Relaxed surfaces of HfAlCo2 (Fm-3m)

Miller indices refer to the conventional cell with roughly a = 6.0 Å. A slab's termination, or an adsorbate's site, needn't be the most stable one. Unless it was free, the lattice is the bulk crystal's, which may come from another functional.

A (110) slab (6 Al, 12 Co and 6 Hf atoms), relaxed in r2SCAN:
24
Lattice="4.3063 0 0 0 5.9061 0 0 0 25.7657" pbc="T T F"
Hf 0 0 7.467
Al 0 2.953 7.526
Co 2.153 1.559 7.577
Co 2.153 4.347 7.577
Al 2.153 0 9.606
Co 0 1.447 9.629
Co 0 4.459 9.629
Hf 2.153 2.953 9.684
Hf 0 0 11.8
Co 2.153 1.47 11.81
Al 0 2.953 11.812
Co 2.153 4.436 11.81
Al 2.153 0 13.953
Co 0 1.483 13.956
Hf 2.153 2.953 13.966
Co 0 4.423 13.956
Hf 0 0 16.081
Co 2.153 1.506 16.137
Co 2.153 4.4 16.137
Al 0 2.953 16.16
Al 2.153 0 18.239
Co 0 1.394 18.189
Co 0 4.512 18.188
Hf 2.153 2.953 18.299

A (331) slab (16 Al, 32 Co and 16 Hf atoms, net moment 0.4 μB), relaxed in r2SCAN:
64
Lattice="4.3063 0 0 0 18.234 0 0 0 26.1586" pbc="T T F"
Hf 0 18.109 7.649
Co 2.153 1.437 7.978
Co 0 10.651 7.999
Al 0 2.823 8.237
Al 2.153 11.997 8.331
Co 2.153 4.183 8.598
Co 0 13.363 8.586
Hf 2.153 14.918 8.818
Hf 0 5.728 8.851
Co 2.153 7.234 9.292
Co 0 16.321 9.316
Al 0 8.623 9.614
Al 2.153 17.714 9.604
Co 0 0.887 9.931
Co 2.153 10.002 9.86
Hf 2.153 2.348 10.328
Hf 0 11.473 10.327
Co 0 3.824 10.62
Co 2.153 12.972 10.64
Al 2.153 5.24 10.929
Al 0 14.348 10.947
Co 0 6.637 11.291
Co 2.153 15.758 11.284
Hf 2.153 8.094 11.683
Hf 0 17.204 11.698
Co 2.153 0.407 12.046
Co 0 9.514 12.051
Al 0 1.854 12.398
Al 2.153 10.971 12.367
Co 2.153 3.3 12.734
Co 0 12.419 12.748
Hf 0 4.721 13.072
Hf 2.153 13.84 13.087
Co 2.153 6.142 13.411
Co 0 15.261 13.424
Al 0 7.59 13.791
Al 2.153 16.707 13.761
Co 2.153 9.047 14.108
Co 0 18.154 14.113
Hf 2.153 1.357 14.461
Hf 0 10.468 14.476
Co 0 2.803 14.874
Co 2.153 11.924 14.868
Al 2.153 4.213 15.212
Al 0 13.321 15.229
Co 0 5.589 15.518
Co 2.153 14.737 15.538
Hf 2.153 7.088 15.831
Hf 0 16.213 15.831
Co 2.153 17.674 16.227
Co 0 8.559 16.299
Al 2.153 9.938 16.545
Al 0 0.847 16.555
Co 2.153 2.24 16.843
Co 0 11.327 16.866
Hf 0 3.643 17.341
Hf 2.153 12.833 17.308
Co 2.153 5.198 17.573
Co 0 14.378 17.561
Al 0 6.564 17.828
Al 2.153 15.738 17.922
Co 2.153 7.91 18.159
Co 0 17.125 18.18
Hf 2.153 0.452 18.51

A (111) slab (6 Al, 12 Co and 6 Hf atoms), relaxed in r2SCAN with the first 8 atoms held:
24
Lattice="4.3063 0 0 0 7.3093 0 0 0 24.5688" pbc="T T F"
Hf 0 2.235 10.98
Hf 2.153 5.89 10.98
Co 2.153 3.428 11.849
Co 0 7.083 11.849
Al 2.153 0.967 12.719
Al 0 4.621 12.719
Co 0 2.16 13.589
Co 2.153 5.814 13.589
Hf 2.153 1.055 7.575
Hf 0 4.709 7.575
Co 0 2.282 8.456
Co 2.153 5.936 8.456
Al 2.153 3.485 9.202
Al 0 7.139 9.202
Co 2.153 1.044 10.06
Co 0 4.699 10.06
Hf 2.153 3.358 14.461
Hf 0 7.013 14.461
Co 2.153 0.872 15.446
Co 0 4.526 15.446
Al 0 2.108 16.117
Al 2.153 5.762 16.117
Co 2.153 3.272 16.909
Co 0 6.926 16.909

A (210) slab (16 Al, 32 Co and 16 Hf atoms), relaxed in r2SCAN:
64
Lattice="6.09 0 0 0 13.2897 0 0 0 25.8259" pbc="T T F"
Hf 0 1.181 7.597
Al 3.045 1.04 7.658
Co 1.456 5.965 8.319
Co 4.634 5.965 8.319
Co 1.527 12.546 8.313
Co 4.563 12.546 8.313
Hf 3.045 3.909 8.754
Hf 0 10.42 8.787
Al 3.045 10.542 8.839
Al 0 3.925 8.883
Co 1.514 1.888 9.502
Co 4.576 1.888 9.502
Co 1.69 8.468 9.495
Co 4.4 8.468 9.495
Al 3.045 6.444 10.232
Hf 0 6.509 10.245
Al 0 13.106 10.203
Hf 3.045 13.126 10.275
Co 1.482 11.097 10.83
Co 4.608 11.097 10.83
Co 1.564 4.451 10.866
Co 4.526 4.451 10.866
Al 3.045 2.475 11.549
Al 0 9.107 11.504
Hf 3.045 9.105 11.547
Hf 0 2.467 11.558
Co 1.51 0.46 12.259
Co 4.58 0.46 12.259
Co 1.531 7.096 12.271
Co 4.559 7.096 12.271
Al 0 5.088 12.91
Hf 3.045 5.09 12.93
Hf 0 11.722 12.895
Al 3.045 11.724 12.915
Co 1.535 3.062 13.567
Co 4.555 3.062 13.567
Co 1.514 9.716 13.554
Co 4.576 9.716 13.554
Al 0 1.047 14.277
Hf 3.045 1.055 14.268
Hf 0 7.707 14.278
Al 3.045 7.705 14.322
Co 1.563 5.715 14.995
Co 4.527 5.715 14.995
Co 1.481 12.361 14.959
Co 4.609 12.361 14.959
Hf 0 3.685 15.551
Al 3.045 3.706 15.622
Hf 3.045 10.302 15.581
Al 0 10.368 15.593
Co 1.531 1.634 16.324
Co 4.559 1.634 16.324
Co 1.354 8.344 16.33
Co 4.736 8.344 16.33
Al 3.045 12.886 16.943
Al 0 6.269 16.987
Hf 3.045 6.392 17.039
Hf 0 12.903 17.072
Co 1.519 4.266 17.513
Co 4.571 4.266 17.513
Co 1.588 10.847 17.506
Co 4.502 10.847 17.506
Hf 3.045 2.341 18.229
Al 0 2.482 18.168
